Relaxed point defects in Ba2SnTiO6 (Fm-3m)

Each is one defect in a periodic cell, named by the atoms that it adds and removes. Nearby atoms may have rearranged, and its site needn't be the most stable one. Unless it was free, the lattice is the bulk crystal's, which may come from another functional.

Sn in place of one Ba atom (Ba11O36Sn7Ti6, charge +1, atomic moments summing to 0.8 μB), loosely relaxed in r2SCAN:
60
Lattice="8.1237 4.0619 -4.0619 4.0619 -8.1237 -4.0619 -4.0619 -4.0619 -8.1237" pbc="T T T"
Ba 5.973 -6.111 -14.206
O 8.245 -6.094 -12.407
O 6.144 -8.09 -12.224
O 3.995 -6.068 -12.177
Ti 4.03 -4.07 -12.187
O 6.024 -4.097 -12.174
O 4.048 -2.09 -12.183
Sn 4.03 -8.155 -12.148
Sn 8.085 -4.021 -12.147
O 1.961 -8.294 -11.96
Sn 1.321 -9.884 -10.253
O 0.002 -8.194 -10.18
O 4.03 -4.059 -10.215
Ba 2.008 -2.041 -10.154
Ba 6.08 -2.007 -10.158
O 4.147 -8.104 -10.092
Ba 2.014 -6.07 -10.129
Ba 6.067 -6.093 -10.143
O 0.022 -4.074 -10.117
O 8.137 -4.092 -10.104
O 4.168 0.075 -10.121
O 2.056 -8.171 -8.236
Ti 4.039 -8.163 -8.174
O -1.986 -4.077 -8.167
O 0.045 -2.093 -8.157
O -0.006 -6.052 -8.115
O 4.053 -6.147 -8.123
O 8.103 -6.028 -8.114
O 1.998 -4.068 -8.086
Sn 4.046 -4.08 -8.142
Ti 8.099 -4.064 -8.105
O 10.087 -4.051 -8.073
Ti -0.053 -4.012 -8.082
O 6.114 -4.046 -8.138
O 8.108 -2.071 -8.136
O 4.037 -1.979 -8.123
Ti 4.065 -0.055 -8.115
O 6.016 -0.049 -8.057
O 4.02 0.048 -6.161
O 4.003 -8.099 -6.125
Ba 2.005 -6.107 -6.109
Ba 6.076 -6.122 -6.092
O 0.008 -4.088 -6.145
O 8.04 -4.062 -6.114
Ba 1.959 -2.013 -6.122
Ba 6.108 -2.023 -6.102
O 8.128 -0.005 -6.058
Ba 6.087 2.038 -6.12
O 4.107 -4.092 -6.013
O 2.087 -4.074 -4.086
Sn -0.056 -4.033 -4.092
Ti 3.968 -3.966 -4.147
O 4.075 -2.098 -4.081
Sn 4.043 0.026 -4.061
O 6.115 0.001 -4.098
Sn 8.105 4.031 -4.068
O 0.04 -1.981 -4.021
O 1.986 -0.017 -4.032
O 4.125 -6.076 -3.87
Ba 2.005 -2.012 -2.016

One O vacancy (Ba26O77Sn13Ti13, charge +2), relaxed in r2SCAN:
129
Lattice="12.1856 0 -4.0619 4.0619 -12.1856 0 0 4.0619 -12.1856" pbc="T T T"
O 12.166 -8.125 -14.252
O 12.189 0 -14.269
Ba 10.175 -6.051 -14.243
Ba 14.22 -6.072 -14.209
O 12.193 -4.061 -14.172
Ba 10.156 -2.038 -14.21
O 8.134 0.003 -14.167
Ba 10.159 2.008 -14.207
Ti 8.372 -8.122 -12.184
O 10.162 -8.122 -12.18
Sn 12.267 -8.124 -12.192
O 14.318 -8.125 -12.234
O 8.028 -6.2 -12.186
O 4.168 -6.109 -12.185
O 12.196 -6.054 -12.189
O 6.049 -4.056 -12.186
Sn 8.12 -4.069 -12.187
O 10.192 -4.099 -12.186
Ti 12.194 -4.059 -12.18
O 14.171 -4.064 -12.186
Ti 4.081 -4.024 -12.187
O 4.067 -2.086 -12.185
O 12.179 -2.083 -12.182
O 8.122 -1.977 -12.184
O 1.991 -0.008 -12.187
Sn 4.06 0.016 -12.184
O 6.131 0.036 -12.181
Ti 8.135 -0.007 -12.177
O 10.111 0.003 -12.181
Sn 12.188 -0.006 -12.186
O 8.135 1.992 -12.186
O 3.968 2.143 -12.185
O 12.199 2.075 -12.189
O 8.027 -8.125 -10.266
O 4.187 -8.127 -10.174
Ba 14.23 -6.082 -10.15
O 4.064 -4.068 -10.206
O 12.189 -4.064 -10.2
Ba 6.102 -2.022 -10.153
Ba 10.152 -2.039 -10.157
O 8.139 0.002 -10.191
O 12.207 -8.124 -10.126
Ba 10.186 -6.06 -10.126
Ba 6.092 -6.043 -10.11
O 8.131 -4.069 -10.116
Ba 2.041 -2.034 -10.148
O 4.068 0.004 -10.115
O 12.184 -0.002 -10.096
Ba 2.03 1.975 -10.107
Ba 6.129 1.995 -10.122
Ba 10.165 2.026 -10.15
O 10.195 -8.126 -8.171
Ti 12.2 -0.002 -8.152
O 12.194 -10.107 -8.123
Ti 4.098 -8.123 -8.092
O 6.055 -8.125 -8.119
Sn 8.124 -8.125 -8.137
Ti 12.196 -8.119 -8.134
O 14.174 -8.123 -8.131
O 4.075 -6.143 -8.13
O 8.134 -6.053 -8.136
O 12.19 -6.139 -8.129
Sn 4.065 -4.061 -8.122
O 6.146 -4.066 -8.13
Ti 8.132 -4.061 -8.123
O 10.116 -4.062 -8.126
Sn 12.192 -4.059 -8.121
O 8.135 -2.084 -8.121
O 4.066 -1.985 -8.127
O 12.189 -1.978 -8.116
O 2.08 -0.002 -8.125
Ti 4.079 -0.011 -8.114
O 6.053 -0.001 -8.129
Sn 8.137 -0.005 -8.109
O 10.224 0 -8.076
O 4.068 1.986 -8.137
O 12.187 -8.121 -6.151
Ba 6.113 -10.157 -6.093
Ba 10.146 -10.15 -6.099
Ba 14.21 -10.139 -6.105
O 4.072 -8.124 -6.149
Ba 6.112 -6.089 -6.089
Ba 10.159 -6.097 -6.102
Ba 14.229 -6.096 -6.101
O 8.137 -4.065 -6.146
Ba 2.04 -2.033 -6.096
Ba 6.088 -2.036 -6.094
Ba 10.15 -2.047 -6.104
O 4.069 0 -6.14
O 12.292 0.002 -6.075
O 8.134 -8.125 -6.047
O 4.067 -4.06 -6.043
O 12.191 -4.057 -6.04
O 8.092 -0.002 -6.034
O 4.064 -10.201 -4.059
O 12.163 -10.203 -4.059
O 8.13 -10.111 -4.052
O 14.282 -8.158 -4.065
Sn 4.066 -8.12 -4.061
O 6.144 -8.125 -4.06
Ti 8.138 -8.114 -4.074
O 10.117 -8.116 -4.062
Sn 12.197 -8.13 -4.07
O 8.139 -6.137 -4.061
O 4.068 -6.045 -4.064
O 12.199 -6.042 -4.065
O 2.085 -4.056 -4.054
Ti 4.08 -4.067 -4.07
O 6.055 -4.066 -4.061
Sn 8.139 -4.062 -4.067
Ti 12.204 -4.098 -4.063
O 10.227 -4.029 -4.062
O 4.067 -2.074 -4.05
O 8.105 -1.987 -4.059
O 12.292 -2.016 -4.062
O 1.984 0.002 -4.067
Ti 8.066 -0.003 -4.058
O 10.032 0 -4.056
Sn 12.005 0 -4.061
Sn 4.047 0 -4.049
O 6.112 -0.002 -4.017
Ba 6.084 -10.101 -2.079
O 8.128 -8.128 -2.074
O 4.07 -4.057 -2.069
Ba 2.026 -2.079 -2.077
Ba 6.116 -2.07 -2.055
O 4.064 -8.128 -1.98
Ba 6.104 -6.085 -2.032
O 3.961 0.002 -1.919
